Relaxed point defects in HgSnCu2S4 (I-42m)

Each is one defect in a periodic cell, named by the atoms that it adds and removes. Nearby atoms may have rearranged, and its site needn't be the most stable one. Unless it was free, the lattice is the bulk crystal's, which may come from another functional.

Cu in place of one S atom (Cu13Hg6S23Sn6, charge -2, atomic moments summing to 0.8 μB), loosely relaxed in r2SCAN+rVV10:
48
Lattice="2.7808 -8.3423 -5.4388 2.7808 8.3423 -5.4388 8.3423 -2.7808 5.4388" pbc="T T T"
Cu 5.473 -2.825 -8.286
Cu 5.182 2.697 -8.164
Cu 8.47 -0.4 -7.938
S 4.276 -4.296 -7.019
S 6.766 -1.423 -6.987
S 4.036 1.248 -6.9
Hg 2.849 -2.904 -5.482
Hg 8.555 -2.675 -5.542
Sn 5.571 -5.683 -5.356
Sn 5.499 -0.036 -5.424
Hg 8.272 2.883 -5.377
Hg 2.735 2.871 -5.321
Hg 3.078 -7.699 -4.567
S 7.096 -4.091 -4.146
S 12.431 -4.233 -4.001
S 4.26 4.286 -3.952
S 4.172 -1.375 -3.875
S 9.856 -1.263 -3.936
S 6.893 1.298 -3.921
Cu 4.742 -6.505 -3.063
Cu 8.315 -5.566 -2.889
Cu 5.626 -2.875 -2.888
Cu 11.055 -2.883 -2.796
Cu 5.568 2.822 -2.802
Cu 8.342 -0.041 -2.72
Cu 2.716 -0.055 -2.642
S 4.264 -4.521 -1.97
S 6.753 -6.886 -1.808
S 9.649 -4.212 -1.563
S 6.966 -1.5 -1.579
S 9.667 1.443 -1.562
S 4.143 1.468 -1.645
S 7.074 4.084 -1.628
S 9.809 -9.793 -1.395
S 1.212 -1.156 -1.323
Sn 2.773 -2.784 -0.309
Sn 8.327 -8.258 -0.192
Sn 8.35 -2.803 -0.073
Hg 5.446 0 -0.051
Sn 8.322 2.757 -0.01
S 9.585 -6.903 1.543
S 7.015 -4.107 1.496
S 4.143 -1.537 1.489
S 9.658 -1.49 1.495
S 6.997 1.354 1.501
Cu 5.661 -2.711 2.747
Cu 8.316 -0.074 2.766
Cu 8.38 -5.418 2.861

Cu in place of one Hg atom (Cu13Hg5S24Sn6, charge -1), loosely relaxed in r2SCAN+rVV10:
48
Lattice="2.7808 -8.3423 -5.4388 2.7808 8.3423 -5.4388 8.3423 -2.7808 5.4388" pbc="T T T"
Cu 5.53 -2.72 -8.219
S 4.23 -4.2 -7.007
S 6.881 -1.339 -6.965
S 4.212 1.325 -6.974
Sn 5.495 -5.61 -5.441
Hg 2.779 -2.798 -5.431
Hg 8.326 -2.807 -5.427
Cu 13.89 -2.784 -5.432
Sn 5.542 -0.001 -5.435
Hg 2.792 2.788 -5.427
S 4.083 -7.024 -4.054
S 12.582 -4.104 -4.05
S 6.86 -4.267 -3.909
S 4.194 -1.322 -3.882
S 9.778 -1.329 -3.921
S 6.892 1.335 -3.908
S 4.227 4.233 -3.901
Cu 5.496 -8.323 -2.777
Cu 2.785 -5.628 -2.784
Cu 11.173 -2.798 -2.805
Cu 8.342 -5.572 -2.71
Cu 5.551 -2.788 -2.716
Cu 8.34 0.001 -2.718
Cu 5.56 2.777 -2.709
Cu 2.716 -0.027 -2.65
S 7.005 -7.058 -1.564
S 4.069 -4.128 -1.567
S 9.713 -4.109 -1.574
S 7.005 -1.453 -1.536
S 4.109 1.443 -1.529
S 9.677 1.447 -1.534
S 7.022 4.109 -1.536
S 9.809 -9.793 -1.4
S 1.317 -1.324 -1.388
Sn 8.389 -8.394 -0.029
Hg 5.573 -5.556 -0.026
Sn 8.365 -2.787 -0.017
Sn 2.732 -2.738 -0.029
Hg 5.578 0.031 0.029
Sn 8.402 2.827 0.022
S 9.659 -6.992 1.547
S 7.013 -4.112 1.523
S 9.685 -1.444 1.524
S 4.136 -1.443 1.557
S 7.05 1.461 1.556
Cu 8.37 -5.515 2.779
Cu 5.616 -2.749 2.773
Cu 8.328 -0.043 2.767

Cu in place of one Sn atom (Cu13Hg6S24Sn5, charge -3), loosely relaxed in r2SCAN+rVV10:
48
Lattice="2.7808 -8.3423 -5.4388 2.7808 8.3423 -5.4388 8.3423 -2.7808 5.4388" pbc="T T T"
Hg 5.575 -0.018 -10.841
Cu 5.561 -2.735 -8.097
Cu 8.298 -0.026 -8.097
Cu 5.536 2.744 -8.117
S 4.203 -4.221 -6.967
S 6.777 -1.224 -6.942
S 4.354 1.222 -6.937
Hg 8.202 -2.61 -5.569
Hg 2.969 2.651 -5.569
Sn 5.565 -5.547 -5.451
Cu 5.562 -0.009 -5.415
Sn 11.094 0.006 -5.424
Sn 5.562 5.528 -5.44
Hg 2.907 -2.648 -5.291
Hg 8.165 2.647 -5.306
S 4.24 -6.876 -3.9
S 6.915 -4.225 -3.922
S 12.435 -4.223 -3.881
S 9.782 -1.357 -3.905
S 4.341 -1.234 -3.947
S 6.78 1.209 -3.941
S 4.197 4.248 -3.895
Cu 5.555 -2.739 -2.775
Cu 2.819 -0.028 -2.802
Cu 8.297 0.016 -2.765
Cu 5.585 2.736 -2.783
Cu 8.34 -5.564 -2.717
Cu 11.158 -2.739 -2.653
Cu 11.12 2.766 -2.708
Cu 8.339 5.545 -2.714
S 4.137 -4.108 -1.553
S 4.098 1.448 -1.566
S 9.668 -9.677 -1.519
S 7.002 -7.003 -1.535
S 9.685 -4.128 -1.534
S 7.024 -1.47 -1.541
S 1.463 -1.445 -1.539
S 9.673 1.408 -1.524
S 6.975 4.107 -1.534
Sn 8.363 -2.793 0.004
Hg 5.556 -0.012 -0.032
Sn 8.354 2.792 -0.03
S 9.682 -7.01 1.518
S 7.005 -4.131 1.514
S 4.106 -1.442 1.533
S 9.678 -1.422 1.521
S 7.004 1.451 1.51
Cu 8.339 0.001 2.721

Cu in place of one Sn atom (Cu13Hg6S24Sn5, charge -2, atomic moments summing to 0.9 μB), loosely relaxed in r2SCAN+rVV10:
48
Lattice="2.7808 -8.3423 -5.4388 2.7808 8.3423 -5.4388 8.3423 -2.7808 5.4388" pbc="T T T"
Hg 5.574 -0.007 -10.844
Cu 5.582 -2.741 -8.12
Cu 8.296 -0.021 -8.112
Cu 5.527 2.749 -8.118
S 4.208 -4.213 -6.971
S 6.762 -1.205 -6.956
S 4.36 1.212 -6.951
Hg 8.208 -2.61 -5.563
Hg 2.949 2.644 -5.557
Sn 5.575 -5.538 -5.458
Cu 5.554 -0.006 -5.433
Sn 11.109 0.01 -5.428
Sn 5.562 5.539 -5.438
Hg 2.906 -2.655 -5.3
Hg 8.183 2.646 -5.313
S 4.242 -6.865 -3.911
S 6.913 -4.203 -3.921
S 12.434 -4.23 -3.899
S 9.782 -1.352 -3.902
S 4.335 -1.237 -3.948
S 6.796 1.209 -3.941
S 4.202 4.232 -3.899
Cu 5.524 -2.757 -2.76
Cu 2.818 -0.034 -2.785
Cu 8.303 0.008 -2.752
Cu 5.596 2.739 -2.786
Cu 8.332 -5.552 -2.719
Cu 11.157 -2.742 -2.66
Cu 11.117 2.763 -2.711
Cu 8.339 5.536 -2.713
S 4.106 1.447 -1.564
S 9.671 -9.68 -1.526
S 7.003 -6.997 -1.528
S 4.13 -4.119 -1.527
S 9.688 -4.133 -1.525
S 7.009 -1.475 -1.539
S 1.453 -1.444 -1.535
S 9.684 1.405 -1.518
S 6.969 4.111 -1.525
Sn 8.357 -2.794 0.004
Hg 5.554 -0.012 -0.024
Sn 8.346 2.781 -0.026
S 9.689 -7.007 1.525
S 7.002 -4.134 1.517
S 4.108 -1.439 1.547
S 9.686 -1.429 1.523
S 6.998 1.452 1.518
Cu 8.344 0.004 2.718

Hg in place of one S atom (Cu12Hg7S23Sn6, charge +2), loosely relaxed in r2SCAN+rVV10:
48
Lattice="2.7808 -8.3423 -5.4388 2.7808 8.3423 -5.4388 8.3423 -2.7808 5.4388" pbc="T T T"
Cu 5.551 -2.777 -8.193
Cu 8.6 -0.312 -7.826
Cu 5.243 3.033 -7.808
S 4.251 -4.229 -7.035
S 6.844 -1.334 -6.978
S 4.182 1.291 -6.972
Sn 5.561 -5.573 -5.492
Hg 8.411 -2.763 -5.459
Hg 2.859 -2.74 -5.529
Sn 5.563 0.031 -5.387
Hg 8.366 2.793 -5.397
Sn 5.572 5.58 -5.403
S 6.9 -4.206 -3.98
S 12.441 -4.235 -3.887
S 4.236 -1.344 -3.907
S 9.8 -1.314 -3.897
S 6.922 1.352 -3.875
S 4.231 4.232 -3.901
Hg 4.058 -7.064 -3.584
Cu 8.303 -5.537 -2.821
Cu 5.592 -2.82 -2.782
Cu 2.819 0.015 -2.759
Cu 11.076 -2.811 -2.735
Cu 8.35 -0.009 -2.708
Cu 5.588 2.8 -2.737
S 9.698 -9.616 -1.573
S 9.651 -4.147 -1.568
S 7.009 -1.474 -1.568
S 1.51 -1.432 -1.567
S 4.135 1.463 -1.596
S 9.695 1.463 -1.57
S 7.035 4.129 -1.558
S 7.031 -6.981 -1.535
S 4.142 -4.098 -1.522
Hg 10.9 5.341 -0.244
Hg 5.606 0.038 -0.1
Sn 8.368 -8.324 0.029
Sn 8.36 -2.781 -0.023
Hg 11.071 0.042 0.023
Sn 8.325 2.744 -0.016
S 9.721 -6.939 1.497
S 7.025 -4.094 1.536
S 4.186 -1.421 1.503
S 9.694 -1.448 1.524
S 6.988 1.439 1.525
Cu 8.375 -5.532 2.701
Cu 5.593 -2.759 2.717
Cu 8.37 0.026 2.667

Hg in place of one S atom (Cu12Hg7S23Sn6, charge -2), loosely relaxed in r2SCAN+rVV10:
48
Lattice="2.7808 -8.3423 -5.4388 2.7808 8.3423 -5.4388 8.3423 -2.7808 5.4388" pbc="T T T"
Cu 5.55 -2.666 -8.312
Cu 8.673 -0.508 -7.722
Cu 5.066 3.055 -7.733
S 4.264 -4.157 -7.185
S 4.063 1.258 -6.869
S 6.908 -1.533 -6.848
Hg 2.882 -2.883 -5.557
Sn 5.297 -5.804 -5.539
Sn 5.596 -0.031 -5.441
Hg 3.11 -7.926 -5.221
Hg 8.42 -2.989 -5.206
S 12.487 -4.119 -4.06
S 6.802 -4.349 -3.984
S 4.224 -1.376 -3.961
S 4.268 4.329 -3.955
S 9.828 -1.321 -3.884
S 6.943 1.337 -3.931
Hg 4.271 -6.899 -2.901
Cu 8.278 -5.633 -2.807
Cu 5.542 -2.864 -2.803
Cu 11.1 -2.88 -2.772
Cu 2.799 -0.003 -2.805
Cu 5.628 2.883 -2.817
Cu 8.341 -0.023 -2.714
S 4.146 1.521 -1.76
S 9.638 -4.211 -1.594
S 6.969 -1.497 -1.607
S 1.377 -1.33 -1.61
S 9.651 1.467 -1.569
S 7.046 4.158 -1.588
S 7.127 -7.126 -1.474
S 4.055 -4.067 -1.509
Hg 5.494 0.124 -0.199
Hg 5.591 -5.601 -0.106
Sn 8.347 -2.803 -0.09
Sn 2.739 -2.612 -0.076
Sn 8.531 -8.446 0.027
Sn 8.336 2.815 0
Hg 11.073 0.132 0.076
S 6.975 -4.105 1.448
S 6.949 1.41 1.435
S 9.667 -6.874 1.549
S 9.648 -1.453 1.465
S 4.207 -1.417 1.463
Cu 8.337 0.05 2.641
Cu 8.281 -5.469 2.732
Cu 5.613 -2.756 2.693
S 6.983 -1.36 3.794

Hg in place of one S atom (Cu12Hg7S23Sn6, charge -4), relaxed in r2SCAN+rVV10:
48
Lattice="2.7808 -8.3423 -5.4388 2.7808 8.3423 -5.4388 8.3423 -2.7808 5.4388" pbc="T T T"
Cu 5.461 -2.803 -8.283
Hg 6.887 1.276 -8.268
Cu 8.697 -0.59 -7.812
Cu 5.04 3.118 -7.811
S 4.192 -4.257 -7.107
S 7.047 -1.82 -7.003
S 3.833 1.417 -6.988
Sn 5.855 0.191 -5.702
Hg 3.055 -2.701 -5.505
Sn 5.212 -5.861 -5.396
Hg 8.234 2.592 -5.419
Hg 2.685 2.74 -5.251
Hg 3.059 -8.014 -5.236
Hg 8.249 -2.925 -5.113
S 4.361 -1.228 -4.024
S 4.235 4.252 -3.974
S 6.768 -4.407 -3.871
S 12.413 -4.185 -3.944
S 9.739 -1.299 -3.905
S 6.947 1.424 -3.628
Cu 11.003 -2.877 -2.758
Cu 5.52 -2.798 -2.84
Cu 2.874 -0.02 -2.805
Cu 8.254 -5.692 -2.734
Cu 5.566 2.944 -2.671
Cu 8.387 0.017 -2.617
S 4.069 1.565 -1.679
S 9.661 -9.749 -1.638
S 9.602 -4.243 -1.558
S 4.094 -4.117 -1.551
S 7.005 -1.507 -1.589
S 1.434 -1.377 -1.63
S 7.027 -7.17 -1.492
S 9.729 1.489 -1.454
S 7.008 4.226 -1.462
Hg 5.484 0.116 -0.238
Sn 8.317 -2.85 -0.052
Sn 2.718 -2.731 -0.113
Sn 8.471 -8.438 0.023
Sn 8.32 2.822 -0.001
S 9.684 -6.824 1.431
S 4.223 -1.491 1.359
S 6.927 1.403 1.439
S 6.962 -4.173 1.462
S 9.561 -1.53 1.58
Cu 8.313 -5.511 2.741
Cu 5.56 -2.831 2.664
Cu 8.242 0.027 2.697

Hg in place of one S atom (Cu12Hg7S23Sn6, charge +1, atomic moments summing to 0.7 μB), loosely relaxed in r2SCAN+rVV10:
48
Lattice="2.7808 -8.3423 -5.4388 2.7808 8.3423 -5.4388 8.3423 -2.7808 5.4388" pbc="T T T"
Cu 5.575 -2.768 -8.206
Cu 8.599 -0.322 -7.826
Cu 5.21 3.028 -7.816
S 4.29 -4.229 -7.043
S 6.866 -1.367 -6.939
S 4.154 1.292 -6.932
Hg 2.9 -2.773 -5.556
Sn 5.539 -5.619 -5.417
Hg 8.414 -2.81 -5.422
Sn 5.571 0.02 -5.393
S 12.401 -4.273 -3.886
S 6.931 -4.19 -3.943
S 4.226 -1.337 -3.911
S 9.808 -1.303 -3.901
S 6.93 1.355 -3.892
S 4.245 4.252 -3.917
Hg 3.938 -7.173 -3.569
Cu 8.327 -5.544 -2.786
Cu 5.587 -2.794 -2.776
Cu 2.833 0.038 -2.756
Cu 5.605 2.83 -2.76
Cu 11.081 -2.799 -2.745
Cu 8.351 -0.002 -2.71
S 9.709 -9.612 -1.572
S 4.136 -4.108 -1.556
S 7.012 -1.461 -1.561
S 1.514 -1.415 -1.576
S 4.151 1.506 -1.622
S 9.698 1.472 -1.571
S 7.059 4.146 -1.576
S 7.036 -6.992 -1.543
S 9.669 -4.141 -1.55
Hg 10.906 5.346 -0.197
Hg 5.554 0.061 -0.125
Sn 8.377 -8.327 0.02
Hg 5.584 -5.554 0.017
Sn 2.798 -2.762 0.002
Sn 8.364 -2.773 -0.027
Hg 11.067 0.05 0.044
Sn 8.301 2.737 -0.022
S 9.715 -6.927 1.487
S 7.025 -4.094 1.516
S 4.177 -1.428 1.49
S 9.679 -1.442 1.538
S 6.971 1.421 1.516
Cu 8.377 -5.516 2.701
Cu 5.616 -2.738 2.698
Cu 8.372 0.051 2.684

Hg in place of one S atom (Cu12Hg7S23Sn6, charge -1, atomic moments summing to 0.7 μB), relaxed in r2SCAN+rVV10:
48
Lattice="2.7808 -8.3423 -5.4388 2.7808 8.3423 -5.4388 8.3423 -2.7808 5.4388" pbc="T T T"
Cu 5.576 -2.648 -8.299
Cu 8.684 -0.472 -7.697
Cu 5.105 3.047 -7.709
S 4.256 -4.135 -7.199
S 4.066 1.26 -6.855
S 6.918 -1.51 -6.836
Sn 5.245 -5.836 -5.628
Hg 2.866 -2.861 -5.559
Hg 3.131 -7.934 -5.396
Sn 11.227 -0.087 -5.389
Sn 5.584 -0.031 -5.426
Hg 8.324 -3.049 -5.22
S 12.559 -4.068 -4.068
S 6.702 -4.439 -3.982
S 4.212 -1.383 -3.959
S 9.787 -1.369 -3.893
S 6.943 1.335 -3.929
S 4.27 4.309 -3.933
Hg 4.228 -6.947 -2.945
Cu 8.281 -5.617 -2.819
Cu 5.538 -2.867 -2.81
Cu 11.121 -2.872 -2.772
Cu 2.794 -0.001 -2.803
Cu 5.643 2.867 -2.796
Cu 8.341 -0.029 -2.715
S 4.153 1.504 -1.751
S 9.705 -9.648 -1.628
S 9.636 -4.194 -1.607
S 6.965 -1.511 -1.613
S 1.439 -1.395 -1.598
S 9.665 1.462 -1.576
S 7.04 4.171 -1.572
S 7.112 -7.079 -1.463
S 4.071 -4.068 -1.487
Hg 5.55 0.143 -0.189
Hg 5.597 -5.576 -0.055
Sn 8.35 -2.797 -0.083
Sn 2.77 -2.643 -0.022
Sn 8.395 2.861 -0.021
Hg 11.061 0.122 0.088
S 6.994 1.473 1.421
S 9.689 -6.931 1.539
S 7.002 -4.096 1.485
S 9.639 -1.451 1.489
S 4.207 -1.373 1.471
Cu 8.327 0.06 2.641
Cu 8.325 -5.499 2.713
Cu 5.591 -2.748 2.688

Hg in place of one S atom (Cu12Hg7S23Sn6, charge -3, atomic moments summing to 0.7 μB), loosely relaxed in r2SCAN+rVV10:
48
Lattice="2.7808 -8.3423 -5.4388 2.7808 8.3423 -5.4388 8.3423 -2.7808 5.4388" pbc="T T T"
Cu 5.51 -2.781 -8.278
Hg 6.912 1.302 -8.246
Cu 8.685 -0.598 -7.773
Cu 5.019 3.093 -7.78
S 4.215 -4.241 -7.117
S 6.987 -1.729 -6.908
S 3.872 1.366 -6.936
Sn 5.742 0.123 -5.615
Hg 2.984 -2.747 -5.525
Hg 8.276 2.669 -5.491
Sn 5.25 -5.832 -5.398
Hg 3.089 -8.004 -5.208
Hg 8.354 -2.986 -5.167
S 12.445 -4.184 -3.972
S 4.315 -1.269 -4.009
S 4.247 4.268 -3.964
S 6.8 -4.367 -3.901
S 9.773 -1.315 -3.901
S 6.959 1.392 -3.752
Cu 11.026 -2.887 -2.771
Cu 5.523 -2.815 -2.825
Cu 2.83 -0.019 -2.812
Cu 8.252 -5.68 -2.739
Cu 8.365 -0.007 -2.658
Cu 11.061 2.845 -2.709
Cu 5.571 2.883 -2.728
Cu 8.344 5.529 -2.73
S 4.077 1.529 -1.682
S 9.695 -9.751 -1.61
S 9.6 -4.226 -1.565
S 4.057 -4.093 -1.554
S 6.983 -1.502 -1.591
S 1.401 -1.371 -1.624
S 7.048 -7.175 -1.488
S 9.676 1.482 -1.502
S 7.014 4.152 -1.509
Hg 5.485 0.108 -0.202
Sn 8.317 -2.825 -0.056
Sn 2.713 -2.69 -0.094
Sn 8.48 -8.441 0.026
Sn 8.323 2.807 0.031
Hg 11.01 0.048 0.146
S 4.215 -1.488 1.406
S 9.661 -6.845 1.472
S 6.947 -4.139 1.456
S 9.586 -1.5 1.539
S 6.926 1.397 1.46
Cu 8.264 0.018 2.692

Hg in place of one Sn atom (Cu12Hg7S24Sn5, charge -2), loosely relaxed in r2SCAN+rVV10:
48
Lattice="2.7808 -8.3423 -5.4388 2.7808 8.3423 -5.4388 8.3423 -2.7808 5.4388" pbc="T T T"
Hg 5.545 0 -10.825
Cu 5.539 -2.811 -8.179
S 6.912 -1.351 -7.138
S 4.193 1.341 -7.123
S 4.199 -4.22 -6.978
Sn 5.561 -5.533 -5.451
Hg 8.201 -2.638 -5.512
Hg 2.932 2.649 -5.496
Hg 2.878 -2.673 -5.36
Hg 5.574 0.005 -5.434
Sn 11.095 0.014 -5.443
Sn 5.568 5.527 -5.443
Hg 8.241 2.672 -5.337
S 4.231 -6.863 -3.916
S 6.919 -4.222 -3.913
S 12.429 -4.244 -3.897
S 9.753 -1.337 -3.938
S 4.22 4.205 -3.913
S 4.194 -1.37 -3.775
S 6.931 1.357 -3.756
Cu 5.585 -8.329 -2.759
Cu 2.761 -5.537 -2.751
Cu 11.08 -2.788 -2.751
Cu 8.344 -5.565 -2.719
Cu 5.568 -2.814 -2.705
Cu 2.76 -0.002 -2.696
Cu 8.378 -0.004 -2.679
Cu 5.568 2.806 -2.682
Cu 11.121 2.769 -2.711
Cu 8.342 5.549 -2.714
S 6.994 -6.993 -1.55
S 9.67 -9.675 -1.528
S 4.125 -4.156 -1.523
S 9.68 -4.132 -1.541
S 1.419 -1.453 -1.499
S 7.04 -1.486 -1.548
S 9.716 1.43 -1.484
S 4.099 1.459 -1.54
S 6.998 4.15 -1.491
Hg 5.579 -0.013 -0.056
Sn 8.364 -2.798 0.011
Sn 8.345 2.782 -0.029
S 9.662 -6.978 1.485
S 7.012 -4.121 1.532
S 4.148 -1.448 1.498
S 9.682 -1.433 1.544
S 6.997 1.444 1.515
Cu 8.334 0.001 2.721

Hg in place of one Sn atom (Cu12Hg7S24Sn5, charge -1, atomic moments summing to 0.9 μB), loosely relaxed in r2SCAN+rVV10:
48
Lattice="2.7808 -8.3423 -5.4388 2.7808 8.3423 -5.4388 8.3423 -2.7808 5.4388" pbc="T T T"
Hg 5.546 0.008 -10.832
Cu 5.55 -2.807 -8.183
S 6.909 -1.344 -7.133
S 4.197 1.34 -7.117
S 4.204 -4.218 -6.977
Sn 5.562 -5.532 -5.451
Hg 8.208 -2.651 -5.524
Hg 2.91 2.652 -5.5
Hg 2.881 -2.673 -5.371
Hg 5.567 -0.002 -5.423
Sn 5.568 5.533 -5.441
Hg 8.25 2.671 -5.348
S 4.233 -6.86 -3.917
S 6.92 -4.214 -3.915
S 12.431 -4.24 -3.903
S 9.748 -1.339 -3.94
S 4.217 4.197 -3.911
S 4.194 -1.375 -3.771
S 6.937 1.358 -3.755
Cu 5.581 -8.335 -2.763
Cu 2.745 -5.541 -2.756
Cu 8.341 -5.562 -2.725
Cu 5.563 -2.822 -2.698
Cu 11.082 -2.779 -2.749
Cu 2.756 -0.006 -2.695
Cu 8.382 -0.001 -2.678
Cu 5.576 2.806 -2.686
Cu 11.121 2.77 -2.712
Cu 8.343 5.546 -2.717
S 9.67 -9.675 -1.529
S 6.996 -6.992 -1.548
S 4.121 -4.162 -1.519
S 9.681 -4.133 -1.539
S 1.42 -1.452 -1.494
S 7.035 -1.483 -1.544
S 9.718 1.432 -1.487
S 4.099 1.458 -1.541
S 7 4.149 -1.494
Hg 5.573 -0.013 -0.051
Sn 8.325 -8.328 -0.01
Sn 8.366 -2.798 0.015
Sn 8.337 2.774 -0.02
S 9.667 -6.973 1.487
S 7.012 -4.12 1.536
S 4.147 -1.447 1.506
S 9.685 -1.43 1.546
S 6.993 1.44 1.516
Cu 8.335 0.003 2.721

Sn in place of one S atom (Cu12Hg6S23Sn7, charge -2), loosely relaxed in r2SCAN+rVV10:
48
Lattice="2.7808 -8.3423 -5.4388 2.7808 8.3423 -5.4388 8.3423 -2.7808 5.4388" pbc="T T T"
Cu 5.534 -2.717 -8.277
Cu 8.511 -0.291 -7.986
Cu 5.271 2.947 -7.975
S 4.262 -4.179 -7.104
S 6.893 -1.47 -6.895
S 4.093 1.325 -6.857
Sn 5.475 -5.621 -5.459
Hg 2.848 -2.89 -5.473
Sn 5.574 -0.025 -5.454
Hg 8.464 -2.805 -5.303
Hg 2.727 2.858 -5.33
S 6.937 -4.224 -3.963
S 12.405 -4.187 -3.991
S 6.92 1.346 -3.96
S 4.261 4.33 -3.964
S 4.234 -1.349 -3.934
S 9.858 -1.274 -3.878
Sn 4.191 -6.915 -3.439
Cu 5.57 -2.844 -2.768
Cu 2.803 0.032 -2.768
Cu 5.606 2.871 -2.823
Cu 8.307 -5.584 -2.739
Cu 11.119 -2.819 -2.706
Cu 8.316 -0.01 -2.736
Cu 10.966 2.806 -2.694
Cu 8.458 5.5 -2.639
S 1.476 -1.521 -1.729
S 4.15 1.532 -1.688
S 6.972 -1.454 -1.56
S 7.016 4.123 -1.559
S 9.729 -9.703 -1.547
S 7.058 -7.096 -1.519
S 9.661 -4.159 -1.537
S 4.054 -4.082 -1.542
S 9.611 1.437 -1.517
Hg 5.565 -5.575 -0.141
Hg 5.414 0.072 -0.084
Sn 8.483 -8.342 0.008
Sn 8.334 -2.781 -0.048
Sn 2.836 -2.635 -0.032
Hg 0.358 0.026 -0.002
Sn 8.288 2.78 0.027
S 6.968 -4.127 1.444
S 9.616 -1.462 1.54
S 6.944 1.403 1.5
S 9.614 -6.872 1.581
S 4.275 -1.491 1.587
Cu 8.318 0.03 2.727

Sn in place of one S atom (Cu12Hg6S23Sn7, charge -1, atomic moments summing to 0.6 μB), relaxed in r2SCAN+rVV10:
48
Lattice="2.7808 -8.3423 -5.4388 2.7808 8.3423 -5.4388 8.3423 -2.7808 5.4388" pbc="T T T"
Cu 5.523 -2.723 -8.268
Cu 8.563 -0.32 -7.85
Cu 5.226 2.964 -7.853
S 4.258 -4.202 -7.096
S 6.879 -1.475 -6.895
S 4.087 1.281 -6.855
Sn 5.485 -5.617 -5.465
Hg 2.878 -2.828 -5.513
Hg 3.026 -8.205 -5.424
Sn 5.577 -0.031 -5.43
Hg 8.477 -2.841 -5.33
S 6.933 -4.216 -3.969
S 12.406 -4.207 -3.996
S 4.231 -1.354 -3.913
S 9.845 -1.293 -3.878
S 6.92 1.342 -3.938
S 4.252 4.309 -3.946
Sn 4.197 -6.932 -3.403
Cu 8.301 -5.58 -2.763
Cu 5.574 -2.842 -2.77
Cu 2.794 0.012 -2.757
Cu 5.594 2.849 -2.798
Cu 11.035 2.796 -2.76
Cu 11.11 -2.84 -2.728
Cu 8.329 -0.009 -2.727
S 1.435 -1.477 -1.674
S 4.126 1.523 -1.677
S 9.69 -9.705 -1.61
S 6.983 -1.462 -1.571
S 9.65 1.446 -1.553
S 7.024 4.12 -1.582
S 7.099 -7.065 -1.477
S 9.653 -4.165 -1.547
S 4.089 -4.073 -1.502
Hg 5.586 -5.582 -0.071
Sn 8.343 -2.779 -0.051
Hg 5.492 0.107 -0.124
Sn 8.481 -8.396 0.017
Sn 2.77 -2.658 -0.04
Sn 8.31 2.773 -0.008
Hg 11.062 0.093 0.092
S 9.677 -6.922 1.535
S 6.982 -4.103 1.474
S 9.647 -1.46 1.521
S 4.197 -1.434 1.505
S 6.964 1.414 1.493
Cu 5.587 -2.795 2.706
Cu 8.334 0.013 2.704

Sn in place of one Cu atom (Cu11Hg6S24Sn7, charge +3), relaxed in r2SCAN+rVV10:
48
Lattice="2.7808 -8.3423 -5.4388 2.7808 8.3423 -5.4388 8.3423 -2.7808 5.4388" pbc="T T T"
Cu 5.558 -2.798 -8.146
Cu 8.342 -0.042 -8.132
Sn 5.548 2.783 -8.147
S 4.207 -4.259 -7.014
S 6.901 -1.368 -6.975
S 4.105 1.258 -6.864
Hg 2.958 -2.611 -5.6
Sn 5.653 -5.481 -5.511
Sn 11.06 -0.112 -5.533
Hg 8.375 -2.816 -5.429
Sn 5.667 -0.059 -5.372
Sn 5.49 5.629 -5.352
Hg 8.53 2.599 -5.263
S 4.27 -6.995 -4.028
S 12.436 -4.258 -3.87
S 6.906 -4.22 -3.88
S 4.225 -1.312 -3.876
S 9.757 -1.313 -3.895
S 4.234 4.212 -3.857
S 6.877 1.368 -3.846
Cu 5.599 -2.751 -2.751
Cu 11.061 -2.79 -2.755
Cu 8.348 -5.571 -2.748
Cu 2.787 -0.002 -2.709
Cu 8.323 0.004 -2.704
Cu 5.55 2.787 -2.659
Cu 11.104 2.836 -2.663
Cu 8.345 5.564 -2.712
S 9.714 -9.663 -1.611
S 7.016 -7.01 -1.578
S 9.653 -4.13 -1.565
S 9.654 1.464 -1.558
S 1.468 -1.436 -1.549
S 6.999 -1.44 -1.54
S 4.119 1.421 -1.537
S 7.011 4.13 -1.55
S 4.229 -4.048 -1.427
Hg 10.909 5.388 -0.136
Sn 8.345 -2.775 -0.028
Hg 5.586 0.004 0.016
Sn 8.306 2.784 -0.006
Hg 10.924 0.188 0.165
S 9.595 -6.904 1.416
S 7.018 -4.085 1.542
S 9.696 -1.493 1.538
S 7.012 1.442 1.534
S 4.133 -1.432 1.551
Cu 8.377 -0.01 2.638

Sn in place of one Cu atom (Cu11Hg6S24Sn7, charge +1), loosely relaxed in r2SCAN+rVV10:
48
Lattice="2.7808 -8.3423 -5.4388 2.7808 8.3423 -5.4388 8.3423 -2.7808 5.4388" pbc="T T T"
Cu 5.557 -2.792 -8.15
Sn 5.473 2.733 -8.228
Cu 8.331 -0.094 -8.094
S 4.223 -4.256 -7.006
S 6.869 -1.366 -6.952
S 3.939 1.063 -6.676
Hg 2.901 -2.657 -5.556
Sn 5.669 -5.554 -5.549
Hg 8.373 -2.785 -5.415
Sn 5.601 -0.076 -5.331
Hg 8.451 2.718 -5.328
S 4.463 -7.155 -4.184
S 6.897 -4.235 -3.916
S 12.472 -4.239 -3.903
S 9.81 -1.303 -3.912
S 6.924 1.338 -3.878
S 4.26 4.254 -3.876
S 4.228 -1.401 -3.819
Cu 11.059 -2.847 -2.795
Cu 8.308 -5.596 -2.749
Cu 5.673 -2.751 -2.713
Cu 2.788 -0.012 -2.71
Cu 8.384 0.019 -2.72
Cu 5.602 2.806 -2.738
Cu 8.331 5.572 -2.693
Cu 11.035 2.875 -2.623
S 9.658 -9.637 -1.554
S 6.921 -6.996 -1.604
S 9.613 -4.15 -1.589
S 4.19 1.426 -1.622
S 1.469 -1.46 -1.55
S 7.077 -1.411 -1.529
S 9.684 1.454 -1.513
S 7.014 4.124 -1.537
S 4.301 -3.966 -1.353
Sn 8.269 -8.314 -0.077
Hg 11.006 5.493 -0.105
Sn 8.366 -2.793 -0.001
Hg 5.555 -0.034 -0.01
Sn 8.318 2.778 0.013
Sn 2.774 -2.701 0.065
Hg 11.04 0.104 0.144
S 9.413 -6.669 1.279
S 6.989 1.434 1.533
S 6.985 -4.045 1.564
S 9.664 -1.472 1.585
S 4.152 -1.435 1.579
Cu 8.334 0.005 2.695
